Relaxed structures: Pt2Ge on BeTe(001)

The contact is strained to fit the semiconductor's face, in one or more orientations, and the learned potential PET-MAD chose the terminations. DFT then relaxed each cell, with the semiconductor's middle held.

A periodic cell with two interfaces (Be51Ge33Pt66Te48), relaxed in r2SCAN:
198
Lattice="8.0047 0 0 0 12.0071 0 1.9552 -6.5906 39.9845" pbc="T T T"
Te 0 2.001 0
Te 4.002 2.001 0
Te 0 6.003 0
Te 4.002 6.003 0
Te 0 10.006 0
Te 4.002 10.006 0
Be 2.001 2.001 1.415
Be 6.003 2.001 1.415
Be 2.001 6.003 1.415
Be 6.003 6.003 1.415
Be 2.001 10.006 1.415
Be 6.003 10.006 1.415
Te 2.001 0 2.83
Te 6.004 0 2.83
Te 2.001 4.002 2.83
Te 6.004 4.002 2.83
Te 2.001 8.005 2.83
Te 6.004 8.005 2.83
Be 4.002 0 4.245
Be 8.005 0 4.245
Be 4.002 4.002 4.245
Be 8.005 4.002 4.245
Be 4.002 8.005 4.245
Be 8.005 8.005 4.245
Te 3.994 2.014 5.654
Te 7.98 2.002 5.662
Te 4.017 6.011 5.676
Te 8.02 6.011 5.656
Te 4.01 10.007 5.656
Te 7.996 10.007 5.665
Be 1.982 2.064 7.059
Be 5.978 2.071 7.104
Be 2 5.945 7.097
Be 6.044 5.977 7.096
Be 2.007 10.005 7.053
Be 5.995 10.04 7.098
Te 1.975 0.011 8.426
Te 5.926 0.04 8.523
Te 2.058 3.985 8.53
Te 5.928 4.043 8.537
Te 2.056 8.014 8.49
Te 6.062 8.041 8.521
Be 7.992 4.024 9.716
Be 7.988 0.072 9.807
Be 3.873 -0.065 9.944
Be 4.06 7.882 9.926
Be 8.088 8.142 9.919
Te 4.069 5.75 11.128
Te 8.128 6.043 11.194
Te 8.229 -1.783 11.322
Te 7.947 2.036 11.259
Te 4.067 9.915 11.318
Te 3.713 1.843 11.439
Ge 5.892 1.07 12.7
Pt 6.078 6.336 12.714
Pt 6.134 -1.541 12.88
Pt 2.137 6.098 12.862
Be 1.573 -0.823 13.329
Pt 1.711 1.661 13.29
Pt 3.572 -1.996 13.908
Ge 2.286 4.002 14.067
Ge 6.397 8.291 14.114
Be 5.783 4.695 14.23
Ge 2.015 8.126 14.216
Be 7.768 6.065 14.279
Be 7.958 2.468 14.579
Pt 4.172 6.852 14.556
Pt 7.302 0.198 14.663
Be 3.48 1.663 14.702
Pt 5.667 2.451 14.752
Pt 8.362 -2.3 14.903
Ge 5.111 -0.722 15.436
Pt 2.063 -0.156 15.484
Pt 1.708 5.981 15.669
Pt 4.044 4.36 15.792
Pt 7.511 4.4 15.776
Pt 1.735 2.583 16.12
Pt 5.133 8.912 16.14
Be 5.807 6.019 16.187
Pt 7.534 7.47 16.347
Pt 4.22 1.088 16.801
Ge 8.052 0.754 16.865
Ge 3.635 6.964 17.046
Ge 1.624 -1.989 17.103
Ge 5.661 3.133 17.306
Ge 1.488 4.447 17.893
Ge 5.467 -1.89 18.28
Pt 7.83 2.73 18.345
Pt 5.045 5.405 18.356
Pt 1.425 6.821 18.366
Pt 3.321 8.933 18.472
Pt 7.744 -2.807 18.588
Pt 6.204 0.412 18.733
Pt 3.438 3.155 18.671
Ge 6.951 6.791 18.702
Pt 8.921 -0.292 18.91
Ge 3.286 0.592 18.961
Pt 7.056 4.562 20.234
Pt 5.113 7.691 20.155
Pt 1.594 1.914 20.442
Pt 2.964 -1.282 20.501
Pt 2.087 4.828 20.544
Ge 2.676 7.245 20.497
Ge 7.002 1.991 20.611
Ge 4.544 4.185 20.719
Ge 8.432 -1.893 20.831
Pt 5.926 -1.648 20.771
Pt 4.495 1.573 20.92
Pt 8.082 7.368 20.916
Pt 5.72 5.919 22.172
Pt 3.479 -3.298 22.275
Ge 6.239 -3.595 22.399
Pt 1.263 -0.135 22.422
Ge 4.285 -0.626 22.462
Pt 8.204 3.208 22.47
Ge 8.574 5.59 22.519
Pt 6.538 0.446 22.569
Ge 2.506 2.077 22.769
Pt 3.084 6.075 22.998
Pt 8.787 -2.903 23.06
Pt 4.498 3.451 23.136
Pt 6.32 -1.916 24.292
Ge 6.449 2.232 24.34
Pt 2.967 -1.523 24.383
Pt 6.796 4.656 24.39
Pt 4.2 1.029 24.609
Pt 5.235 7.397 24.573
Pt 8.87 1.517 24.668
Pt 2.054 4.117 24.662
Pt 8.691 6.826 24.707
Ge 2.813 -3.974 24.805
Ge 8.529 -0.916 24.806
Ge 4.36 5.127 25.024
Ge 7.134 -3.711 25.882
Ge 4.704 -1.12 26.039
Pt 6.62 0.416 26.182
Ge 2.748 2.255 26.198
Ge 8.5 4.905 26.414
Pt 1.757 -1.843 26.87
Pt 6.18 5.671 26.929
Pt 3.691 7.128 27.002
Pt 8.397 2.394 27.253
Pt 3.77 4.279 27.293
Pt 4.425 1.457 27.898
Pt 7.202 -2.506 27.994
Ge 8.358 -0.057 27.959
Pt 4.329 -2.39 28.061
Be 3.055 -0.478 28.135
Be 5.823 -0.491 28.244
Ge 6.1 3.44 28.239
Ge 1.941 -3.69 28.446
Pt 1.724 5.689 28.393
Be 2.115 3.322 28.568
Ge 5.939 -4.526 28.673
Be 7.503 5.595 28.755
Pt 2.046 1.128 29.375
Pt 8.174 3.643 29.685
Pt 3.794 -4.482 29.847
Pt 4.037 3.313 29.822
Pt 8.201 -4.559 29.898
Pt 4.391 -0.419 30.04
Pt 7.342 -0.707 30.097
Te 8.114 1.524 31.343
Te 3.953 5.398 31.41
Te 3.98 -2.535 31.568
Te 7.932 5.425 31.584
Te 7.939 -2.666 31.701
Te 4.082 1.572 31.712
Be 6.058 0.082 31.806
Be 1.998 5.408 32.89
Be 5.944 -2.732 33.042
Be 1.971 -2.55 32.972
Be 1.958 1.416 32.963
Be 5.88 5.313 32.967
Te 5.976 -0.63 34.246
Te 1.979 -4.596 34.309
Te 1.958 -0.566 34.347
Te 5.952 3.342 34.321
Te 1.949 3.43 34.322
Te 5.933 -4.693 34.362
Be 3.956 -4.589 35.739
Be 7.959 -4.589 35.739
Be 3.956 -0.587 35.739
Be 7.959 -0.587 35.739
Be 3.956 3.415 35.739
Be 7.959 3.415 35.739
Te 3.956 -2.588 37.154
Te 7.959 -2.588 37.154
Te 3.956 1.414 37.154
Te 7.959 1.414 37.154
Te 3.956 5.417 37.154
Te 7.959 5.417 37.154
Be 1.955 -2.588 38.569
Be 5.958 -2.588 38.569
Be 1.955 1.414 38.569
Be 5.958 1.414 38.569
Be 1.955 5.416 38.569
Be 5.958 5.416 38.569
